Relaxed structures from a DFT study of Co on Rh's site at the 1/2⟨110⟩ 60° dislocation in Rh (Fm-3m)

They can include metastable forms and reference structures, such as a clean host or a free molecule. Learned potentials proposed many of the starting structures, and made any amorphous part.

The defect in the dipole's cell (CoRh629, net moment 1.9 μB), relaxed in PBEsol with the first 420 atoms held:
630
Lattice="40.6923 0 -0.6684 1.2043 26.2167 0.6924 0 0 8.0214" pbc="T T T"
Rh 19.523 1.009 -0.283
Rh 39.639 9.877 -0.299
Rh 29.058 0.848 -0.168
Rh 24.29 0.858 -0.246
Rh 25.884 3.016 -0.175
Rh 21.156 3.115 -0.21
Rh 22.783 5.244 -0.15
Rh 38.204 7.618 -0.202
Rh 35.098 9.699 -0.171
Rh 36.579 11.949 -0.233
Rh 33.828 0.95 -0.06
Rh 30.61 3.037 -0.112
Rh 35.337 3.162 -0.056
Rh 27.461 5.187 -0.125
Rh 32.133 5.243 -0.098
Rh 36.815 5.379 -0.078
Rh 33.62 7.463 -0.122
Rh 38.6 1.124 0.007
Rh 40.088 3.338 0.003
Rh 2.021 7.829 0.24
Rh 33.509 24.956 0.602
Rh 0.868 5.543 0.703
Rh 35.343 20.712 0.672
Rh 36.815 22.917 0.705
Rh 38.303 25.131 0.701
Rh 2.701 1.299 0.774
Rh 40.088 20.876 0.786
Rh 41.566 23.092 0.764
Rh 7.524 1.367 0.937
Rh 4.237 3.482 0.891
Rh 40.325 14.306 0.942
Rh 38.699 18.637 0.91
Rh 17.13 1.117 1.041
Rh 12.33 1.321 1.006
Rh 9.119 3.534 1.036
Rh 40.47 7.722 1.049
Rh 38.845 12.043 1.031
Rh 37.264 16.377 1.008
Rh 26.672 0.838 1.121
Rh 21.91 0.917 1.071
Rh 23.523 3.05 1.142
Rh 18.78 3.206 1.115
Rh 13.991 3.427 1.091
Rh 5.761 5.64 1.101
Rh 37.373 9.78 1.11
Rh 35.793 14.118 1.095
Rh 31.446 0.884 1.229
Rh 28.246 3.013 1.191
Rh 25.124 5.201 1.198
Rh 29.797 5.202 1.227
Rh 20.435 5.313 1.179
Rh 34.471 5.305 1.249
Rh 15.682 5.508 1.171
Rh 10.679 5.668 1.161
Rh 31.317 7.41 1.23
Rh 35.918 7.533 1.186
Rh 13.092 7.872 1.235
Rh 32.817 9.634 1.207
Rh 34.31 11.87 1.167
Rh 36.211 1.033 1.312
Rh 32.972 3.09 1.255
Rh 37.709 3.246 1.306
Rh 39.172 5.462 1.281
Rh 8.712 7.89 1.279
Rh 14.644 9.988 1.295
Rh 10.167 10.113 1.344
Rh 4.257 7.856 1.431
Rh 5.706 10.07 1.444
Rh 7.198 12.293 1.428
Rh 11.697 12.292 1.371
Rh 13.247 14.443 1.402
Rh 8.709 14.504 1.432
Rh 2.382 25.305 1.436
Rh 2.685 12.212 1.54
Rh 4.172 14.444 1.496
Rh 1.112 16.556 1.548
Rh 5.676 16.668 1.478
Rh 10.244 16.691 1.451
Rh 2.59 18.792 1.498
Rh 7.199 18.879 1.478
Rh 11.812 18.861 1.483
Rh 4.077 21.012 1.474
Rh 13.427 21.012 1.526
Rh 8.749 21.069 1.501
Rh 5.6 23.218 1.488
Rh 7.151 25.407 1.544
Rh 1.209 9.975 1.613
Rh 15.054 23.141 1.586
Rh 10.326 23.24 1.551
Rh 11.919 25.398 1.622
Rh 16.687 25.248 1.658
Rh 31.1 24.913 1.846
Rh 34.413 22.821 1.972
Rh 35.906 25.035 1.999
Rh 0.304 1.219 2.051
Rh 1.797 3.434 2.077
Rh 37.731 20.793 2.1
Rh 39.194 23.009 2.075
Rh 40.692 25.222 2.07
Rh 5.11 1.342 2.204
Rh 40.986 18.722 2.196
Rh 9.931 1.367 2.315
Rh 6.673 3.512 2.323
Rh 3.327 5.594 2.303
Rh 41.111 12.137 2.288
Rh 39.531 16.474 2.272
Rh 36.434 18.532 2.334
Rh 24.29 0.858 2.428
Rh 19.523 1.009 2.391
Rh 14.732 1.227 2.363
Rh 16.392 3.313 2.441
Rh 11.568 3.517 2.406
Rh 39.639 9.877 2.374
Rh 36.579 11.949 2.441
Rh 38.059 14.212 2.351
Rh 35.003 16.28 2.438
Rh 29.058 0.848 2.506
Rh 25.884 3.016 2.499
Rh 21.156 3.115 2.464
Rh 22.783 5.244 2.524
Rh 27.461 5.187 2.549
Rh 18.073 5.403 2.511
Rh 13.223 5.612 2.504
Rh 8.193 5.663 2.482
Rh 38.204 7.618 2.472
Rh 35.098 9.699 2.502
Rh 33.828 0.95 2.613
Rh 30.61 3.037 2.562
Rh 35.337 3.162 2.617
Rh 32.133 5.243 2.576
Rh 36.815 5.379 2.596
Rh 33.62 7.463 2.552
Rh 15.296 7.746 2.563
Rh 10.905 7.923 2.589
Rh 38.6 1.124 2.681
Rh 40.088 3.338 2.677
Rh 6.492 7.859 2.666
Rh 7.936 10.096 2.723
Rh 12.404 10.082 2.652
Rh 9.446 12.31 2.731
Rh 4.946 12.263 2.812
Rh 6.442 14.485 2.795
Rh 10.978 14.492 2.751
Rh 3.393 16.621 2.843
Rh 7.96 16.694 2.798
Rh 12.528 16.655 2.783
Rh 4.893 18.845 2.82
Rh 9.506 18.885 2.816
Rh 1.739 20.95 2.801
Rh 6.413 21.054 2.822
Rh 3.238 23.165 2.794
Rh 4.764 25.371 2.82
Rh 2.021 7.829 2.913
Rh 3.464 10.04 2.855
Rh 1.901 14.385 2.884
Rh 11.086 21.055 2.852
Rh 7.963 23.243 2.859
Rh 12.687 23.206 2.908
Rh 9.538 25.418 2.928
Rh 14.3 25.339 2.979
Rh 35.343 20.712 3.346
Rh 33.509 24.956 3.276
Rh 2.701 1.299 3.447
Rh 0.868 5.543 3.376
Rh 36.815 22.917 3.379
Rh 41.566 23.092 3.438
Rh 38.303 25.131 3.375
Rh 40.088 20.876 3.459
Rh 7.524 1.367 3.611
Rh 4.237 3.482 3.565
Rh 40.325 14.306 3.616
Rh 38.699 18.637 3.584
Rh 21.91 0.917 3.744
Rh 17.13 1.117 3.714
Rh 12.33 1.321 3.679
Rh 9.119 3.534 3.71
Rh 40.47 7.722 3.722
Rh 38.845 12.043 3.705
Rh 37.264 16.377 3.682
Rh 26.672 0.838 3.795
Rh 23.523 3.05 3.816
Rh 18.78 3.206 3.788
Rh 13.991 3.427 3.765
Rh 15.682 5.508 3.845
Rh 5.761 5.64 3.775
Rh 10.679 5.668 3.835
Rh 37.373 9.78 3.784
Rh 34.31 11.87 3.84
Rh 35.793 14.118 3.769
Rh 31.446 0.884 3.903
Rh 28.247 3.013 3.864
Rh 32.972 3.09 3.929
Rh 25.124 5.201 3.871
Rh 29.797 5.202 3.901
Rh 20.435 5.313 3.852
Rh 34.471 5.305 3.923
Rh 31.317 7.41 3.904
Rh 35.918 7.533 3.86
Rh 13.092 7.872 3.909
Rh 32.817 9.634 3.881
Rh 36.211 1.033 3.985
Rh 37.709 3.246 3.98
Rh 39.172 5.462 3.955
Rh 8.712 7.89 3.953
Rh 14.644 9.988 3.969
Rh 10.167 10.113 4.018
Rh 11.697 12.292 4.044
Rh 4.257 7.856 4.105
Rh 5.706 10.07 4.117
Rh 7.198 12.293 4.102
Rh 13.247 14.443 4.076
Rh 8.709 14.504 4.106
Rh 10.244 16.691 4.125
Rh 4.077 21.012 4.148
Rh 2.382 25.305 4.11
Rh 2.685 12.212 4.213
Rh 4.172 14.444 4.17
Rh 1.112 16.556 4.222
Rh 5.676 16.668 4.152
Rh 2.59 18.792 4.172
Rh 7.199 18.879 4.152
Rh 11.812 18.861 4.156
Rh 13.427 21.012 4.2
Rh 8.749 21.069 4.175
Rh 5.6 23.218 4.161
Rh 10.326 23.24 4.225
Rh 7.151 25.407 4.217
Rh 1.209 9.975 4.286
Rh 15.054 23.141 4.26
Rh 16.687 25.248 4.332
Rh 11.919 25.398 4.295
Rh 31.1 24.913 4.519
Rh 34.413 22.821 4.646
Rh 0.304 1.219 4.725
Rh 39.194 23.009 4.749
Rh 35.906 25.035 4.672
Rh 40.692 25.222 4.744
Rh 1.797 3.434 4.751
Rh 37.731 20.793 4.774
Rh 5.11 1.342 4.877
Rh 39.531 16.474 4.946
Rh 40.986 18.722 4.87
Rh 14.732 1.227 5.036
Rh 9.931 1.367 4.989
Rh 6.672 3.512 4.996
Rh 3.327 5.594 4.977
Rh 39.639 9.877 5.048
Rh 41.111 12.137 4.962
Rh 38.059 14.212 5.025
Rh 36.434 18.532 5.008
Rh 24.29 0.858 5.102
Rh 19.523 1.009 5.065
Rh 21.156 3.115 5.138
Rh 16.392 3.313 5.115
Rh 11.568 3.517 5.079
Rh 38.204 7.618 5.146
Rh 36.579 11.949 5.114
Rh 35.003 16.28 5.112
Rh 29.058 0.848 5.18
Rh 25.884 3.016 5.173
Rh 30.61 3.037 5.236
Rh 22.783 5.244 5.198
Rh 27.461 5.187 5.223
Rh 32.133 5.243 5.25
Rh 18.073 5.403 5.184
Rh 13.223 5.612 5.177
Rh 8.193 5.663 5.156
Rh 33.62 7.463 5.226
Rh 15.296 7.746 5.237
Rh 35.098 9.699 5.176
Rh 33.828 0.95 5.287
Rh 35.337 3.162 5.291
Rh 40.088 3.338 5.35
Rh 36.815 5.379 5.27
Rh 6.492 7.859 5.34
Rh 10.905 7.923 5.263
Rh 12.404 10.082 5.325
Rh 38.6 1.124 5.354
Rh 7.936 10.096 5.397
Rh 9.446 12.31 5.404
Rh 10.978 14.492 5.425
Rh 3.464 10.04 5.529
Rh 4.946 12.263 5.486
Rh 6.442 14.485 5.469
Rh 3.393 16.621 5.517
Rh 7.96 16.694 5.472
Rh 12.528 16.655 5.456
Rh 4.893 18.845 5.494
Rh 9.506 18.885 5.49
Rh 1.739 20.95 5.475
Rh 6.413 21.054 5.496
Rh 11.086 21.055 5.526
Rh 3.238 23.165 5.468
Rh 7.963 23.243 5.533
Rh 4.764 25.371 5.494
Rh 2.021 7.829 5.587
Rh 1.901 14.385 5.557
Rh 12.687 23.206 5.582
Rh 9.538 25.418 5.602
Rh 14.3 25.339 5.653
Rh 33.509 24.956 5.95
Rh 0.868 5.543 6.05
Rh 35.343 20.712 6.02
Rh 38.303 25.131 6.049
Rh 2.701 1.299 6.121
Rh 40.088 20.876 6.133
Rh 36.815 22.917 6.052
Rh 41.566 23.092 6.112
Rh 4.237 3.482 6.239
Rh 7.524 1.367 6.284
Rh 40.325 14.306 6.29
Rh 38.699 18.637 6.258
Rh 21.91 0.917 6.418
Rh 17.13 1.117 6.388
Rh 12.33 1.321 6.353
Rh 13.991 3.427 6.438
Rh 9.119 3.534 6.383
Rh 5.761 5.64 6.449
Rh 40.47 7.722 6.396
Rh 38.845 12.043 6.378
Rh 35.793 14.118 6.442
Rh 37.264 16.377 6.356
Rh 26.672 0.838 6.469
Rh 23.523 3.05 6.489
Rh 28.247 3.013 6.538
Rh 18.78 3.206 6.462
Rh 25.124 5.201 6.545
Rh 20.435 5.313 6.526
Rh 15.682 5.508 6.518
Rh 10.679 5.668 6.509
Rh 35.918 7.533 6.533
Rh 37.373 9.78 6.457
Rh 34.31 11.87 6.514
Rh 31.446 0.884 6.576
Rh 32.972 3.09 6.603
Rh 29.797 5.202 6.575
Rh 34.471 5.305 6.596
Rh 39.172 5.462 6.629
Rh 31.317 7.41 6.577
Rh 8.712 7.89 6.627
Rh 13.092 7.872 6.583
Rh 32.817 9.634 6.554
Rh 14.644 9.988 6.643
Rh 36.211 1.033 6.659
Rh 37.709 3.246 6.654
Rh 10.167 10.113 6.691
Rh 11.697 12.292 6.718
Rh 4.257 7.856 6.778
Rh 5.706 10.071 6.791
Rh 7.198 12.293 6.775
Rh 4.172 14.444 6.843
Rh 13.247 14.443 6.75
Rh 8.709 14.504 6.78
Rh 5.676 16.668 6.826
Rh 10.244 16.691 6.799
Rh 2.59 18.792 6.846
Rh 7.199 18.879 6.826
Rh 11.812 18.861 6.83
Rh 4.077 21.012 6.821
Rh 8.749 21.069 6.848
Rh 5.6 23.218 6.835
Rh 2.382 25.305 6.784
Rh 2.685 12.212 6.887
Rh 1.112 16.556 6.895
Rh 13.427 21.012 6.874
Rh 15.054 23.141 6.934
Rh 10.326 23.24 6.898
Rh 7.151 25.407 6.891
Rh 1.209 9.975 6.96
Rh 16.687 25.248 7.006
Rh 11.919 25.398 6.969
Rh 31.1 24.913 7.193
Rh 34.413 22.821 7.319
Rh 35.906 25.035 7.346
Rh 0.304 1.219 7.398
Rh 1.797 3.434 7.424
Rh 37.731 20.793 7.447
Rh 39.194 23.009 7.422
Rh 40.692 25.222 7.417
Rh 40.986 18.722 7.544
Rh 5.11 1.342 7.551
Rh 41.111 12.137 7.635
Rh 39.531 16.474 7.62
Rh 14.732 1.227 7.71
Rh 9.931 1.367 7.662
Rh 6.672 3.512 7.67
Rh 3.327 5.594 7.651
Rh 38.059 14.212 7.698
Rh 36.434 18.532 7.681
Rh 16.392 3.313 7.788
Rh 11.568 3.517 7.753
Rh 8.193 5.663 7.829
Rh 35.003 16.28 7.785
Rh 18.073 5.403 7.858
Rh 13.223 5.612 7.851
Rh 15.296 7.746 7.911
Rh 10.905 7.924 7.936
Rh 6.492 7.859 8.014
Rh 12.404 10.082 7.999
Rh 7.936 10.096 8.07
Rh 9.446 12.31 8.078
Rh 6.442 14.485 8.143
Rh 10.978 14.492 8.1
Rh 7.96 16.694 8.146
Rh 12.528 16.655 8.131
Rh 1.739 20.95 8.149
Rh 3.238 23.165 8.142
Rh 3.464 10.04 8.202
Rh 4.946 12.263 8.16
Rh 1.901 14.385 8.232
Rh 3.393 16.621 8.191
Rh 4.893 18.845 8.168
Rh 9.506 18.885 8.164
Rh 6.413 21.054 8.171
Rh 11.086 21.055 8.2
Rh 7.963 23.243 8.207
Rh 4.764 25.371 8.168
Rh 12.687 23.206 8.256
Rh 14.3 25.339 8.327
Rh 9.538 25.418 8.276
Rh 33.525 14.043 -0.163
Rh 24.398 7.396 -0.107
Rh 29.011 7.378 -0.102
Rh 19.807 7.526 -0.113
Rh 25.966 9.566 -0.076
Rh 30.534 9.588 -0.102
Rh 21.407 9.668 -0.066
Rh 27.5 11.754 -0.057
Rh 32.038 11.812 -0.12
Rh 29.009 13.965 -0.051
Rh 22.965 11.818 -0.028
Rh 24.506 13.988 -0.008
Rh 26.017 16.14 0.017
Rh 23.125 18.365 0.132
Rh 27.492 18.366 0.094
Rh 25.534 20.581 0.213
Rh 30.448 20.614 0.275
Rh 27.092 22.72 0.34
Rh 22.222 22.825 0.286
Rh 23.881 24.932 0.37
Rh 28.686 24.888 0.439
Rh 31.973 22.773 0.484
Rh 34.189 18.426 1.137
Rh 22.097 7.448 1.226
Rh 26.704 7.373 1.234
Rh 17.536 7.624 1.223
Rh 31.263 13.993 1.238
Rh 32.743 16.215 1.196
Rh 23.683 9.602 1.266
Rh 28.25 9.563 1.251
Rh 19.14 9.758 1.275
Rh 25.231 11.77 1.294
Rh 29.768 11.772 1.254
Rh 20.702 11.898 1.319
Rh 16.198 12.118 1.341
Rh 26.758 13.95 1.319
Rh 28.263 16.161 1.323
Rh 22.264 14.035 1.358
Rh 17.768 14.254 1.383
Rh 23.807 16.171 1.381
Rh 19.335 16.387 1.425
Rh 14.809 16.589 1.443
Rh 29.714 18.397 1.382
Rh 25.302 18.327 1.46
Rh 20.921 18.509 1.487
Rh 16.408 18.731 1.49
Rh 22.985 20.635 1.546
Rh 18.138 20.852 1.539
Rh 28.015 20.591 1.568
Rh 24.643 22.734 1.643
Rh 19.82 22.941 1.609
Rh 32.883 20.66 1.746
Rh 29.537 22.743 1.727
Rh 26.279 24.887 1.735
Rh 21.48 25.026 1.688
Rh 33.525 14.043 2.511
Rh 24.398 7.397 2.567
Rh 29.011 7.378 2.571
Rh 19.806 7.525 2.561
Rh 25.964 9.572 2.597
Rh 30.534 9.588 2.571
Rh 21.406 9.668 2.607
Rh 16.886 9.868 2.619
Rh 22.965 11.815 2.647
Rh 27.501 11.754 2.617
Rh 32.038 11.812 2.554
Rh 29.009 13.964 2.622
Rh 30.494 16.186 2.608
Rh 31.95 18.398 2.619
Rh 18.447 12.002 2.667
Rh 13.95 12.223 2.691
Rh 24.513 13.967 2.679
Rh 20.016 14.141 2.709
Rh 15.513 14.361 2.73
Rh 26.038 16.141 2.707
Rh 21.573 16.269 2.754
Rh 17.083 16.498 2.775
Rh 23.12 18.375 2.814
Rh 27.495 18.363 2.77
Rh 18.681 18.631 2.827
Rh 14.116 18.808 2.824
Rh 25.53 20.583 2.889
Rh 30.448 20.614 2.948
Rh 20.528 20.746 2.879
Rh 15.776 20.943 2.871
Rh 17.431 23.05 2.935
Rh 27.09 22.719 3.013
Rh 22.226 22.819 2.96
Rh 23.881 24.931 3.044
Rh 19.081 25.139 3.009
Rh 28.685 24.888 3.113
Rh 31.973 22.772 3.158
Rh 34.188 18.426 3.811
Rh 22.097 7.448 3.9
Rh 26.704 7.373 3.907
Rh 17.535 7.625 3.897
Rh 23.683 9.601 3.941
Rh 28.25 9.563 3.925
Rh 19.14 9.758 3.948
Rh 29.768 11.772 3.928
Rh 31.263 13.993 3.911
Rh 32.743 16.215 3.869
Rh 25.232 11.767 3.972
Rh 20.701 11.898 3.994
Rh 16.198 12.118 4.015
Rh 26.759 13.949 3.994
Rh 22.264 14.035 4.033
Rh 28.264 16.161 4.006
Rh 17.768 14.254 4.058
Rh 23.806 16.171 4.088
Rh 19.335 16.387 4.107
Rh 14.809 16.589 4.115
Rh 25.302 18.328 4.134
Rh 29.714 18.397 4.059
Rh 20.924 18.508 4.161
Rh 16.408 18.731 4.163
Rh 22.98 20.628 4.225
Rh 28.015 20.591 4.241
Rh 18.138 20.852 4.213
Rh 24.642 22.731 4.319
Rh 19.82 22.941 4.282
Rh 32.883 20.661 4.42
Rh 29.537 22.743 4.4
Rh 26.278 24.887 4.408
Rh 21.48 25.026 4.361
Rh 24.398 7.396 5.241
Rh 29.011 7.378 5.245
Rh 19.806 7.525 5.235
Rh 30.534 9.588 5.245
Rh 32.038 11.812 5.228
Rh 33.524 14.043 5.184
Rh 25.966 9.566 5.272
Rh 21.406 9.667 5.281
Rh 16.887 9.869 5.293
Rh 22.965 11.817 5.322
Rh 27.5 11.754 5.291
Rh 18.447 12.003 5.34
Rh 29.01 13.964 5.296
Rh 30.501 16.185 5.281
Rh 31.951 18.399 5.293
Rh 13.949 12.223 5.365
Rh 24.508 13.979 5.362
Rh 20.018 14.141 5.384
Rh 15.512 14.36 5.404
Rh 26.016 16.142 5.399
Rh 21.594 16.265 5.443
Rh 17.076 16.499 5.448
Rh 27.492 18.367 5.447
Rh 23.129 18.352 5.503
Rh 18.681 18.631 5.5
Rh 14.116 18.808 5.497
Rh 15.776 20.942 5.545
Rh 25.533 20.58 5.565
Rh 30.448 20.614 5.622
Rh 20.528 20.746 5.554
Rh 22.221 22.824 5.634
Rh 17.431 23.05 5.609
Rh 27.091 22.72 5.687
Rh 23.88 24.932 5.718
Rh 19.081 25.139 5.683
Rh 31.973 22.773 5.832
Rh 28.686 24.888 5.786
Rh 32.744 16.215 6.543
Rh 34.189 18.426 6.485
Rh 22.097 7.448 6.574
Rh 26.704 7.372 6.581
Rh 17.536 7.625 6.571
Rh 23.683 9.604 6.614
Rh 28.25 9.563 6.599
Rh 19.142 9.762 6.623
Rh 25.231 11.768 6.645
Rh 29.768 11.772 6.602
Rh 31.263 13.993 6.586
Rh 20.703 11.902 6.667
Rh 16.198 12.118 6.688
Rh 26.761 13.947 6.667
Rh 22.274 14.052 6.707
Rh 17.768 14.255 6.731
Co 23.808 16.171 6.746
Rh 28.266 16.162 6.675
Rh 29.713 18.396 6.731
Rh 19.333 16.387 6.778
Rh 14.807 16.589 6.79
Rh 25.289 18.305 6.806
Rh 20.921 18.51 6.834
Rh 16.408 18.731 6.837
Rh 22.992 20.633 6.894
Rh 28.016 20.592 6.915
Rh 18.138 20.852 6.887
Rh 24.644 22.733 6.992
Rh 19.82 22.942 6.957
Rh 21.48 25.027 7.035
Rh 32.883 20.661 7.094
Rh 29.538 22.743 7.074
Rh 26.279 24.887 7.082
Rh 16.887 9.869 7.967
Rh 18.447 12.003 8.014
Rh 13.949 12.223 8.038
Rh 30.501 16.185 7.954
Rh 31.951 18.399 7.967
Rh 20.017 14.141 8.055
Rh 15.512 14.36 8.078
Rh 21.596 16.264 8.083
Rh 17.076 16.499 8.122
Rh 18.681 18.631 8.174
Rh 14.116 18.808 8.171
Rh 20.529 20.746 8.227
Rh 15.776 20.942 8.219
Rh 17.431 23.05 8.283
Rh 19.081 25.139 8.357
